Relaxed surfaces of InTe3 (P4/nmm)

Miller indices refer to the conventional cell with roughly a = 4.4 Å, c = 12.6 Å. A slab's termination, or an adsorbate's site, needn't be the most stable one. Unless it was free, the lattice is the bulk crystal's, which may come from another functional.

A (001) slab (2 In and 6 Te atoms), relaxed in r2SCAN+rVV10:
8
Lattice="4.3733 0 0 0 4.3733 0 0 0 23.8063" pbc="T T F"
Te 1.093 1.093 7.194
Te 3.28 3.28 7.424
In 3.28 3.28 10.357
Te 1.093 1.093 10.543
Te 3.28 3.28 13.263
In 1.093 1.093 13.449
Te 1.093 1.093 16.382
Te 3.28 3.28 16.612

A (114) slab (10 In and 30 Te atoms), relaxed in r2SCAN+rVV10:
40
Lattice="6.1848 0 0 0 17.9806 0 0 0 29.8296" pbc="T T F"
Te 0 15.923 7.48
Te 3.092 16.329 7.491
Te 3.092 14.103 9.417
Te 0 0.681 9.47
In 3.092 0.355 9.574
Te 0 14.207 9.628
Te 3.092 2.691 11.26
In 0 16.428 11.573
In 0 2.522 11.663
Te 3.092 12.132 11.778
Te 3.092 16.473 11.821
Te 0 11.708 11.887
Te 0 4.767 13.604
Te 3.092 4.976 13.608
Te 0 0.424 13.694
In 3.092 0.744 13.663
In 3.092 14.19 13.842
Te 3.092 9.417 13.995
Te 0 14.261 13.977
Te 0 9.623 14.167
Te 3.092 2.937 15.662
Te 0 3.143 15.835
Te 3.092 16.28 15.853
In 0 16.35 15.987
Te 3.092 12.137 16.136
Te 0 7.584 16.222
Te 3.092 7.793 16.226
In 0 11.816 16.167
Te 3.092 0.853 17.943
Te 0 14.068 18.009
Te 0 0.429 18.051
In 3.092 10.038 18.167
In 3.092 14.112 18.257
Te 0 9.869 18.57
Te 3.092 16.334 20.202
In 0 12.205 20.256
Te 3.092 11.879 20.36
Te 0 16.437 20.413
Te 0 14.212 22.339
Te 3.092 14.618 22.35

A (113) slab (10 In and 30 Te atoms), relaxed in r2SCAN+rVV10:
40
Lattice="6.1848 0 0 3.0924 16.0113 0 0 0 29.9065" pbc="T T F"
Te 3.092 14.558 7.492
Te 6.185 14.966 7.456
Te 6.185 1.549 9.055
In 3.092 1.256 9.218
Te 6.185 13.065 9.679
Te 3.092 13.19 9.875
Te 3.092 3.83 10.509
In 6.185 3.707 10.934
In 3.092 15.656 11.49
Te 6.185 15.776 11.72
Te 6.185 11.459 12.328
Te 6.185 6.194 12.549
Te 3.092 6.461 12.53
Te 3.092 11.054 12.485
In 3.092 2.287 13.177
Te 6.185 1.935 13.254
In 6.185 13.813 14.069
Te 3.092 13.921 14.174
Te 3.092 4.723 14.863
Te 6.185 9.234 14.919
Te 6.185 4.871 14.988
Te 3.092 9.382 15.044
Te 3.092 0.184 15.732
In 6.185 0.292 15.838
In 3.092 11.818 16.729
Te 6.185 12.17 16.652
Te 3.092 3.051 17.421
Te 3.092 7.644 17.377
Te 6.185 7.911 17.358
Te 6.185 2.646 17.579
Te 3.092 14.34 18.186
In 6.185 14.461 18.416
In 6.185 10.398 18.973
Te 3.092 10.275 19.397
Te 3.092 0.915 20.032
Te 6.185 1.04 20.227
In 3.092 12.849 20.689
Te 6.185 12.556 20.852
Te 6.185 15.559 22.414
Te 3.092 15.15 22.451

A (102) slab (6 In and 18 Te atoms), relaxed in r2SCAN+rVV10 with the first 10 atoms held:
24
Lattice="4.3733 0 0 0 15.7098 0 0 0 24.9174" pbc="T T F"
Te 1.093 3.492 10.482
Te 3.28 0.043 10.803
Te 1.093 11.906 10.856
In 3.28 2.457 12.42
Te 1.093 6.308 12.369
Te 3.28 10.502 12.548
In 1.093 14.354 12.497
Te 1.093 1.057 14.115
Te 3.28 4.905 14.061
Te 3.28 13.318 14.436
Te 3.28 2.273 7.065
Te 1.093 14.319 7.38
Te 1.093 6.443 7.659
In 3.28 4.816 8.348
In 1.093 1.219 8.694
Te 3.28 12.989 8.884
Te 3.28 7.227 10.658
Te 1.093 9.583 14.259
Te 1.093 3.821 16.033
In 3.28 15.591 16.224
In 1.093 11.994 16.569
Te 3.28 10.368 17.258
Te 3.28 2.491 17.538
Te 1.093 14.537 17.852
